Relaxed structures from a DFT study of these cases:
- the reaction Ru(tmm)(CO)3 → Ru(tmm)(CO)2* + CO* (Ru(tmm)(CO)3 = tricarbonyl(trimethylenemethane)ruthenium) at a full inhibitor layer of pyridine (bound by pyridine → C5H4N* + ½ H2; 4.5 per nm²), less one molecule per cell, on bare TiN(100)
- tricarbonyl(trimethylenemethane)ruthenium adsorbed on a full inhibitor layer of pyridine (bound by pyridine → C5H4N* + ½ H2; 4.5 per nm²), less one molecule per cell, on bare TiN(100)
- the reaction [C5H4N]* + Ru(tmm)(CO)3 → [C5H4N]Ru(tmm)(CO)2* + CO (Ru(tmm)(CO)3 = tricarbonyl(trimethylenemethane)ruthenium) at a full inhibitor layer of pyridine (bound by pyridine → C5H4N* + ½ H2; 4.5 per nm²) on bare TiN(100)
- the reaction [C5H4N]* + Ru(tmm)(CO)3 → [C5H4N]Ru(tmm)(CO)2* + CO (Ru(tmm)(CO)3 = tricarbonyl(trimethylenemethane)ruthenium) at a full inhibitor layer of pyridine (bound by pyridine → C5H4N* + ½ H2; 4.5 per nm²), less one molecule per cell, on bare TiN(100)
- the reaction Ru(tmm)(CO)3 → Ru(tmm)(CO)2* + CO* (Ru(tmm)(CO)3 = tricarbonyl(trimethylenemethane)ruthenium) at a full inhibitor layer of pyridine (bound by pyridine → C5H4N* + ½ H2; 4.5 per nm²) on bare TiN(100)
- tricarbonyl(trimethylenemethane)ruthenium adsorbed on a full inhibitor layer of pyridine (bound by pyridine → C5H4N* + ½ H2; 4.5 per nm²) on bare TiN(100)

They can include metastable forms and reference structures, such as a clean host or a free molecule. Learned potentials proposed many of the starting structures, and made any amorphous part.

A slab (C42H34N87O3RuTi80), relaxed in r2SCAN+rVV10 with the first 80 atoms held:
247
Lattice="13.3585 0 0 0 13.3585 0 0 0 30" pbc="T T F"
N 0 0 6
N 6.679 0 6
Ti 4.676 0.668 6
Ti 11.355 0.668 6
N 2.672 1.336 6
N 9.351 1.336 6
Ti 0.668 2.004 6
Ti 7.347 2.004 6
N 5.343 2.672 6
N 12.023 2.672 6
Ti 3.34 3.34 6
Ti 10.019 3.34 6
N 1.336 4.008 6
N 8.015 4.008 6
Ti 6.011 4.676 6
Ti 12.691 4.676 6
N 4.008 5.343 6
N 10.687 5.343 6
Ti 2.004 6.011 6
Ti 8.683 6.011 6
N 0 6.679 6
N 6.679 6.679 6
Ti 4.676 7.347 6
Ti 11.355 7.347 6
N 2.672 8.015 6
N 9.351 8.015 6
Ti 0.668 8.683 6
Ti 7.347 8.683 6
N 5.343 9.351 6
N 12.023 9.351 6
Ti 3.34 10.019 6
Ti 10.019 10.019 6
N 1.336 10.687 6
N 8.015 10.687 6
Ti 6.011 11.355 6
Ti 12.691 11.355 6
N 4.008 12.023 6
N 10.687 12.023 6
Ti 2.004 12.691 6
Ti 8.683 12.691 6
Ti 0 0 8.112
Ti 6.679 0 8.112
N 4.676 0.668 8.112
N 11.355 0.668 8.112
Ti 2.672 1.336 8.112
Ti 9.351 1.336 8.112
N 0.668 2.004 8.112
N 7.347 2.004 8.112
Ti 5.343 2.672 8.112
Ti 12.023 2.672 8.112
N 3.34 3.34 8.112
N 10.019 3.34 8.112
Ti 1.336 4.008 8.112
Ti 8.015 4.008 8.112
N 6.011 4.676 8.112
N 12.691 4.676 8.112
Ti 4.008 5.343 8.112
Ti 10.687 5.343 8.112
N 2.004 6.011 8.112
N 8.683 6.011 8.112
Ti 0 6.679 8.112
Ti 6.679 6.679 8.112
N 4.676 7.347 8.112
N 11.355 7.347 8.112
Ti 2.672 8.015 8.112
Ti 9.351 8.015 8.112
N 0.668 8.683 8.112
N 7.347 8.683 8.112
Ti 5.343 9.351 8.112
Ti 12.023 9.351 8.112
N 3.34 10.019 8.112
N 10.019 10.019 8.112
Ti 1.336 10.687 8.112
Ti 8.015 10.687 8.112
N 6.011 11.355 8.112
N 12.691 11.355 8.112
Ti 4.008 12.023 8.112
Ti 10.687 12.023 8.112
N 2.004 12.691 8.112
N 8.683 12.691 8.112
Ti 4.686 0.661 10.235
N 9.353 1.338 10.247
N 5.347 2.668 10.244
Ti 3.324 3.305 10.239
N 1.338 3.997 10.24
Ti 6.034 4.664 10.22
Ti 12.711 4.67 10.23
N 4.003 5.332 10.246
Ti 1.979 6.016 10.227
Ti 8.664 6.029 10.223
N 6.671 6.674 10.23
N 13.353 6.676 10.239
Ti 4.672 7.344 10.231
Ti 11.355 7.347 10.226
N 2.675 8.01 10.245
N 9.353 8.024 10.242
Ti 0.678 8.646 10.204
Ti 7.35 8.675 10.228
N 12.013 9.355 10.235
Ti 3.344 10.014 10.227
Ti 9.979 10.047 10.225
N 1.334 10.687 10.226
Ti 12.667 11.381 10.205
N 4.012 12.018 10.248
Ti 2.013 12.725 10.225
N 6.688 0.006 10.272
N 13.35 0.001 10.257
Ti 11.34 0.686 10.277
N 2.673 1.332 10.254
Ti 0.652 1.986 10.251
Ti 7.366 1.995 10.268
N 12.026 2.676 10.278
Ti 10.019 3.316 10.279
N 8.027 4.01 10.269
N 10.686 5.338 10.255
N 5.344 9.357 10.251
N 8.005 10.693 10.265
Ti 6.032 11.376 10.25
N 10.677 12.038 10.257
Ti 8.688 12.71 10.286
N 4.674 0.662 12.227
Ti 4.004 5.337 12.227
Ti 10.695 5.35 12.242
Ti 5.322 9.344 12.243
Ti 12.015 9.354 12.211
Ti 1.347 10.675 12.196
N 12.71 11.303 12.214
N 11.387 0.685 12.347
N 0.695 1.961 12.31
N 7.364 2.05 12.282
Ti 1.354 4.006 12.343
N 5.981 4.65 12.28
N 12.686 4.719 12.287
N 2.019 5.981 12.298
N 8.712 6.042 12.282
Ti 9.357 8.021 12.345
N 7.302 8.65 12.267
N 0.649 8.722 12.251
N 10.039 10.036 12.294
N 1.962 12.656 12.277
Ti 2.682 1.304 12.439
Ti 9.376 1.362 12.419
Ti 5.349 2.682 12.358
N 3.343 3.335 12.415
N 10.043 3.391 12.432
Ti 8.02 4.053 12.394
Ti 6.651 6.681 12.378
Ti 13.356 6.704 12.406
N 4.663 7.339 12.404
N 11.354 7.359 12.405
Ti 2.662 8.004 12.357
N 3.328 10.015 12.399
N 6.005 11.348 12.434
Ti 4.004 12.003 12.353
Ti 10.661 12.027 12.424
N 8.667 12.664 12.425
Ti 13.323 13.329 12.387
Ti 6.675 0.019 12.464
Ti 12.066 2.696 12.487
Ti 7.993 10.665 12.452
N 5.69 2.113 14.399
N 0.794 3.777 14.395
C 6.916 5.987 14.423
N 1.948 7.739 14.437
N 9.022 8.624 14.415
C 11.535 11.996 14.431
N 3.625 12.584 14.405
C 3.075 0.481 14.476
C 6.283 0.879 14.469
C 12.952 3.124 14.524
N 7.682 4.852 14.499
C 0.692 7.185 14.45
C 8.243 9.754 14.483
N 12.775 12.572 14.453
C 9.414 1.278 14.56
H 2.423 4.729 15.228
H 4.934 3.79 15.336
H 4.259 10.855 15.332
H 1.275 12.67 15.311
C 1.503 4.193 15.447
H 10.037 7.095 15.356
H 10.226 10.639 15.442
C 11.216 11.071 15.434
C 0.316 12.186 15.367
C 5.363 2.804 15.496
H 5.805 7.433 15.544
C 9.418 7.975 15.513
H 3.552 8.524 15.469
C 3.819 11.835 15.496
C 6.429 6.547 15.605
C 2.553 8.107 15.572
C 6.505 0.359 15.744
O 9.454 1.258 15.717
H 8.679 3.492 15.691
C 8.044 4.37 15.693
H 12.428 6.597 15.726
C 0.057 7.046 15.689
C 2.776 0.966 15.754
C 12.532 2.856 15.828
C 7.764 10.108 15.75
H 7.074 10.939 15.833
H 6.999 12.76 15.839
H 2.354 1.957 15.851
H 11.609 2.316 15.987
C 0.07 11.204 16.314
C 12.161 10.641 16.357
C 1.1 3.959 16.748
C 5.55 2.301 16.768
C 6.768 6.02 16.844
C 1.956 7.975 16.815
C 9.052 8.373 16.788
C 3.49 12.274 16.766
C 2.972 0.199 16.894
C 6.116 1.038 16.887
C 13.276 3.258 16.934
C 7.622 4.929 16.89
C 0.674 7.44 16.87
C 8.17 9.44 16.901
H 11.691 13.233 16.926
H 0.86 10.902 16.989
H 11.914 9.872 17.082
H 9.49 12.109 17.41
H 5.26 2.881 17.634
H 1.698 4.313 17.578
H 3.652 11.632 17.624
H 9.405 7.823 17.651
H 2.484 8.288 17.707
H 7.938 4.495 17.828
H 6.396 6.466 17.761
H 0.168 7.318 17.822
C 11.625 0.331 17.905
H 2.716 0.594 17.872
H 6.244 0.582 17.86
H 12.929 3.039 17.936
H 7.811 9.753 17.876
Ru 9.702 1.497 18.128
H 12.509 0.844 18.26
C 10.332 3.264 18.262
C 9.485 12.623 18.365
O 10.678 4.342 18.485
C 8.081 2.016 18.909
C 10.694 13.191 18.854
H 8.72 12.331 19.074
O 7.206 2.326 19.595
C 10.487 0.745 19.962
H 11.341 1.295 20.341
H 9.733 0.501 20.701

A slab (C42H34N87O3RuTi80), relaxed in r2SCAN+rVV10 with the first 80 atoms held:
247
Lattice="13.3585 0 0 0 13.3585 0 0 0 30" pbc="T T F"
N 0 0 6
N 6.679 0 6
Ti 4.676 0.668 6
Ti 11.355 0.668 6
N 2.672 1.336 6
N 9.351 1.336 6
Ti 0.668 2.004 6
Ti 7.347 2.004 6
N 5.343 2.672 6
N 12.023 2.672 6
Ti 3.34 3.34 6
Ti 10.019 3.34 6
N 1.336 4.008 6
N 8.015 4.008 6
Ti 6.011 4.676 6
Ti 12.691 4.676 6
N 4.008 5.343 6
N 10.687 5.343 6
Ti 2.004 6.011 6
Ti 8.683 6.011 6
N 0 6.679 6
N 6.679 6.679 6
Ti 4.676 7.347 6
Ti 11.355 7.347 6
N 2.672 8.015 6
N 9.351 8.015 6
Ti 0.668 8.683 6
Ti 7.347 8.683 6
N 5.343 9.351 6
N 12.023 9.351 6
Ti 3.34 10.019 6
Ti 10.019 10.019 6
N 1.336 10.687 6
N 8.015 10.687 6
Ti 6.011 11.355 6
Ti 12.691 11.355 6
N 4.008 12.023 6
N 10.687 12.023 6
Ti 2.004 12.691 6
Ti 8.683 12.691 6
Ti 0 0 8.112
Ti 6.679 0 8.112
N 4.676 0.668 8.112
N 11.355 0.668 8.112
Ti 2.672 1.336 8.112
Ti 9.351 1.336 8.112
N 0.668 2.004 8.112
N 7.347 2.004 8.112
Ti 5.343 2.672 8.112
Ti 12.023 2.672 8.112
N 3.34 3.34 8.112
N 10.019 3.34 8.112
Ti 1.336 4.008 8.112
Ti 8.015 4.008 8.112
N 6.011 4.676 8.112
N 12.691 4.676 8.112
Ti 4.008 5.343 8.112
Ti 10.687 5.343 8.112
N 2.004 6.011 8.112
N 8.683 6.011 8.112
Ti 0 6.679 8.112
Ti 6.679 6.679 8.112
N 4.676 7.347 8.112
N 11.355 7.347 8.112
Ti 2.672 8.015 8.112
Ti 9.351 8.015 8.112
N 0.668 8.683 8.112
N 7.347 8.683 8.112
Ti 5.343 9.351 8.112
Ti 12.023 9.351 8.112
N 3.34 10.019 8.112
N 10.019 10.019 8.112
Ti 1.336 10.687 8.112
Ti 8.015 10.687 8.112
N 6.011 11.355 8.112
N 12.691 11.355 8.112
Ti 4.008 12.023 8.112
Ti 10.687 12.023 8.112
N 2.004 12.691 8.112
N 8.683 12.691 8.112
Ti 4.684 0.662 10.235
N 9.351 1.337 10.226
N 5.344 2.669 10.246
Ti 3.323 3.306 10.246
Ti 6.033 4.665 10.222
Ti 12.714 4.672 10.231
Ti 1.979 6.011 10.231
Ti 8.663 6.034 10.224
N 6.671 6.674 10.237
N 13.353 6.676 10.24
Ti 4.673 7.342 10.235
Ti 11.355 7.349 10.229
N 2.676 8.008 10.246
N 9.354 8.026 10.249
Ti 0.681 8.645 10.205
Ti 7.351 8.673 10.234
N 12.016 9.356 10.237
Ti 3.345 10.013 10.227
Ti 9.982 10.044 10.222
N 1.333 10.689 10.229
Ti 6.029 11.377 10.248
Ti 12.668 11.381 10.21
N 4.011 12.018 10.246
Ti 2.011 12.727 10.226
N 6.686 0.004 10.271
N 13.351 0.003 10.253
Ti 11.344 0.684 10.264
N 2.674 1.333 10.258
Ti 0.656 1.989 10.258
Ti 7.357 1.994 10.259
N 12.026 2.678 10.268
Ti 10.018 3.321 10.265
N 1.337 3.995 10.25
N 8.025 4.01 10.261
N 4.003 5.33 10.25
N 10.686 5.341 10.254
N 5.345 9.355 10.253
N 8.005 10.691 10.259
N 10.679 12.036 10.251
Ti 8.688 12.706 10.282
N 4.681 0.661 12.234
Ti 4.001 5.334 12.233
Ti 10.694 5.355 12.241
Ti 5.327 9.34 12.245
Ti 12.022 9.349 12.212
Ti 1.342 10.681 12.199
N 12.712 11.312 12.248
N 11.377 0.692 12.309
N 0.692 1.962 12.318
N 7.367 2.046 12.283
N 5.982 4.65 12.286
N 12.681 4.716 12.288
N 2.019 5.979 12.297
N 8.716 6.046 12.275
N 7.303 8.647 12.275
N 0.652 8.721 12.255
N 10.046 10.04 12.29
Ti 4 11.994 12.349
N 1.961 12.66 12.279
Ti 2.69 1.302 12.448
Ti 9.368 1.35 12.357
Ti 5.352 2.679 12.362
N 3.342 3.334 12.426
N 10.035 3.385 12.416
Ti 1.336 4.002 12.372
Ti 8.028 4.045 12.378
Ti 0.001 6.703 12.409
Ti 6.656 6.67 12.398
N 4.666 7.335 12.41
N 11.355 7.36 12.409
Ti 2.663 8.007 12.36
Ti 9.358 8.032 12.36
N 3.327 10.013 12.399
Ti 7.99 10.682 12.436
N 6.004 11.348 12.432
Ti 10.681 12.004 12.422
N 8.667 12.664 12.411
Ti 13.323 13.34 12.389
Ti 6.667 0.024 12.474
Ti 12.044 2.697 12.466
N 5.703 2.126 14.414
N 0.718 3.752 14.422
C 6.996 5.954 14.442
C 0.71 7.162 14.447
N 1.967 7.71 14.438
N 9.047 8.712 14.439
N 3.623 12.552 14.4
C 3.129 0.467 14.485
C 6.314 0.9 14.509
C 9.451 1.176 14.476
C 12.878 3.075 14.509
N 7.764 4.816 14.463
C 8.239 9.82 14.459
C 11.474 12.17 14.452
N 12.676 12.823 14.462
H 4.969 3.835 15.308
H 2.315 4.686 15.345
H 4.239 10.805 15.304
H 0.932 0.153 15.53
C 5.441 2.873 15.491
C 1.409 4.108 15.514
H 10.104 7.267 15.469
H 3.586 8.451 15.482
C 3.857 11.806 15.485
O 9.54 1.052 15.608
H 8.871 3.459 15.559
C 8.235 4.335 15.619
C 2.583 8.042 15.58
C 9.454 8.13 15.572
C 0.003 12.967 15.601
C 6.612 6.512 15.663
H 12.444 6.564 15.713
C 0.079 6.998 15.684
H 5.989 7.401 15.66
C 7.714 10.208 15.697
H 6.992 11.015 15.725
H 10.05 11.122 15.659
C 11.001 11.638 15.655
C 6.654 0.471 15.795
C 2.972 0.99 15.773
C 12.468 2.681 15.785
H 2.626 2.009 15.883
H 11.567 2.096 15.902
H 7.179 12.89 15.913
C 5.765 2.468 16.772
C 1.028 3.741 16.789
C 7.921 4.899 16.845
C 1.992 7.883 16.821
C 9.054 8.573 16.823
C 11.723 11.762 16.835
C 3.642 12.275 16.768
C 12.93 12.449 16.811
C 3.217 0.231 16.91
C 6.394 1.239 16.922
C 13.227 2.977 16.919
C 7.063 5.989 16.87
C 0.703 7.359 16.871
C 8.124 9.602 16.881
H 5.542 3.108 17.616
H 1.636 4.014 17.642
O 10.876 5.999 17.63
H 3.831 11.636 17.622
H 9.425 8.079 17.71
H 2.526 8.168 17.719
H 0.186 12.574 17.694
H 8.333 4.478 17.753
H 6.776 6.443 17.813
H 0.199 7.225 17.822
H 7.733 9.938 17.836
H 11.35 11.324 17.756
H 3.074 0.661 17.897
H 6.682 0.883 17.906
H 13.059 2.396 17.864
H 10.469 1.181 17.964
C 11.247 5.018 18.108
H 9.219 2.474 18.331
C 10.168 2.018 18.584
Ru 11.859 3.471 18.985
H 12.26 0.686 19.588
C 10.642 2.085 19.924
C 13.227 4.378 19.903
C 11.942 1.549 20.165
H 9.474 3.87 20.368
O 0.675 4.93 20.513
C 10.403 3.352 20.575
H 12.381 1.658 21.148
H 10.812 3.511 21.566

A slab (C35H28N87Ti80), relaxed in r2SCAN+rVV10 with the first 80 atoms held:
230
Lattice="13.3585 0 0 0 13.3585 0 0 0 25" pbc="T T F"
N 0 0 6
N 6.679 0 6
Ti 4.676 0.668 6
Ti 11.355 0.668 6
N 2.672 1.336 6
N 9.351 1.336 6
Ti 0.668 2.004 6
Ti 7.347 2.004 6
N 5.343 2.672 6
N 12.023 2.672 6
Ti 3.34 3.34 6
Ti 10.019 3.34 6
N 1.336 4.008 6
N 8.015 4.008 6
Ti 6.011 4.676 6
Ti 12.691 4.676 6
N 4.008 5.343 6
N 10.687 5.343 6
Ti 2.004 6.011 6
Ti 8.683 6.011 6
N 0 6.679 6
N 6.679 6.679 6
Ti 4.676 7.347 6
Ti 11.355 7.347 6
N 2.672 8.015 6
N 9.351 8.015 6
Ti 0.668 8.683 6
Ti 7.347 8.683 6
N 5.343 9.351 6
N 12.023 9.351 6
Ti 3.34 10.019 6
Ti 10.019 10.019 6
N 1.336 10.687 6
N 8.015 10.687 6
Ti 6.011 11.355 6
Ti 12.691 11.355 6
N 4.008 12.023 6
N 10.687 12.023 6
Ti 2.004 12.691 6
Ti 8.683 12.691 6
Ti 0 0 8.112
Ti 6.679 0 8.112
N 4.676 0.668 8.112
N 11.355 0.668 8.112
Ti 2.672 1.336 8.112
Ti 9.351 1.336 8.112
N 0.668 2.004 8.112
N 7.347 2.004 8.112
Ti 5.343 2.672 8.112
Ti 12.023 2.672 8.112
N 3.34 3.34 8.112
N 10.019 3.34 8.112
Ti 1.336 4.008 8.112
Ti 8.015 4.008 8.112
N 6.011 4.676 8.112
N 12.691 4.676 8.112
Ti 4.008 5.343 8.112
Ti 10.687 5.343 8.112
N 2.004 6.011 8.112
N 8.683 6.011 8.112
Ti 0 6.679 8.112
Ti 6.679 6.679 8.112
N 4.676 7.347 8.112
N 11.355 7.347 8.112
Ti 2.672 8.015 8.112
Ti 9.351 8.015 8.112
N 0.668 8.683 8.112
N 7.347 8.683 8.112
Ti 5.343 9.351 8.112
Ti 12.023 9.351 8.112
N 3.34 10.019 8.112
N 10.019 10.019 8.112
Ti 1.336 10.687 8.112
Ti 8.015 10.687 8.112
N 6.011 11.355 8.112
N 12.691 11.355 8.112
Ti 4.008 12.023 8.112
Ti 10.687 12.023 8.112
N 2.004 12.691 8.112
N 8.683 12.691 8.112
Ti 4.682 0.657 10.238
Ti 11.37 0.674 10.229
Ti 7.329 2.002 10.228
Ti 10.025 3.349 10.235
N 8.023 4.012 10.243
Ti 6.03 4.669 10.227
Ti 12.717 4.672 10.23
N 10.688 5.348 10.249
Ti 1.98 6.01 10.236
Ti 8.658 6.036 10.224
N 6.671 6.676 10.245
N 13.354 6.677 10.241
Ti 4.674 7.339 10.238
Ti 11.354 7.346 10.234
N 2.677 8.007 10.247
N 9.354 8.026 10.25
Ti 0.682 8.647 10.207
Ti 7.354 8.679 10.242
N 12.017 9.354 10.239
Ti 3.345 10.012 10.23
Ti 9.987 10.044 10.223
N 1.334 10.689 10.234
Ti 6.026 11.375 10.249
Ti 12.667 11.376 10.214
N 4.008 12.017 10.249
N 10.681 12.034 10.244
Ti 2.006 12.727 10.231
Ti 8.68 12.674 10.242
N 6.685 0.001 10.257
N 13.356 0.001 10.252
N 2.674 1.332 10.26
N 9.351 1.337 10.252
Ti 0.658 1.993 10.256
N 5.337 2.669 10.251
N 12.027 2.679 10.251
Ti 3.328 3.304 10.257
N 1.34 3.995 10.26
N 4.001 5.329 10.256
N 5.345 9.353 10.257
N 8.005 10.685 10.26
N 4.688 0.66 12.238
Ti 9.358 1.348 12.24
Ti 3.999 5.331 12.242
Ti 10.694 5.358 12.237
Ti 5.329 9.34 12.25
Ti 12.02 9.353 12.216
Ti 1.342 10.682 12.205
N 11.342 0.707 12.297
N 0.685 1.962 12.319
N 7.391 2.04 12.266
Ti 8.032 4.029 12.349
N 5.984 4.647 12.291
N 12.679 4.719 12.283
N 2.016 5.975 12.305
N 8.719 6.042 12.27
N 7.307 8.648 12.289
N 0.652 8.721 12.257
N 10.045 10.044 12.29
N 12.706 11.316 12.266
N 1.961 12.661 12.29
Ti 6.69 0.015 12.438
Ti 2.686 1.304 12.45
Ti 5.348 2.668 12.366
Ti 12.018 2.688 12.425
N 3.338 3.329 12.445
N 10.025 3.355 12.416
Ti 1.329 3.988 12.384
Ti 0.004 6.7 12.412
Ti 6.663 6.66 12.415
N 4.668 7.332 12.415
N 11.355 7.359 12.412
Ti 2.663 8.006 12.358
Ti 9.356 8.036 12.362
N 3.329 10.014 12.402
Ti 7.992 10.677 12.438
N 6.009 11.347 12.429
Ti 4.003 12.002 12.355
Ti 10.673 12.021 12.412
N 8.683 12.701 12.419
Ti 13.328 13.34 12.38
N 5.777 2.077 14.426
N 7.812 4.753 14.417
N 1.967 7.732 14.434
N 9.068 8.727 14.442
N 3.662 12.596 14.409
C 3.134 0.499 14.487
C 6.478 0.897 14.464
C 12.745 3.094 14.471
N 0.615 3.708 14.46
C 7.068 5.908 14.459
C 0.71 7.179 14.456
C 8.26 9.838 14.472
C 11.414 12.314 14.452
N 12.644 12.915 14.454
H 4.379 10.896 15.329
H 8.948 3.334 15.392
H 4.987 3.711 15.407
H 3.578 8.527 15.446
H 0.895 0.267 15.516
C 5.548 2.788 15.533
C 8.354 4.235 15.523
H 2.174 4.58 15.494
H 10.156 7.295 15.451
C 3.967 11.887 15.502
C 1.217 4.073 15.596
C 2.578 8.118 15.56
C 9.506 8.158 15.569
C 13.297 13.132 15.599
C 7.018 0.513 15.696
H 11.204 2.322 15.75
C 12.16 2.837 15.716
C 6.788 6.447 15.717
H 12.449 6.617 15.744
C 0.079 7.065 15.699
C 7.761 10.23 15.72
H 9.893 11.463 15.693
C 10.865 11.939 15.681
H 7.64 12.985 15.741
C 2.992 1.042 15.77
H 6.184 7.347 15.78
H 7.044 11.043 15.763
H 2.605 2.049 15.87
C 6.011 2.398 16.777
C 0.664 3.836 16.844
C 8.158 4.79 16.777
C 1.978 8.02 16.804
C 9.135 8.608 16.826
C 3.791 12.38 16.781
C 12.795 12.754 16.833
C 3.31 0.32 16.911
C 6.784 1.248 16.853
C 12.79 3.195 16.902
C 7.327 5.898 16.877
C 0.694 7.49 16.87
C 8.2 9.632 16.898
C 11.55 12.143 16.874
H 5.798 3.006 17.647
H 8.619 4.337 17.646
H 4.047 11.773 17.64
H 1.19 4.152 17.736
H 9.528 8.125 17.711
H 2.504 8.357 17.689
H 0.019 12.941 17.727
H 7.203 0.928 17.802
H 7.123 6.348 17.844
H 0.185 7.403 17.824
H 11.118 11.823 17.817
H 3.186 0.765 17.894
H 12.329 2.977 17.86
H 7.829 9.973 17.861
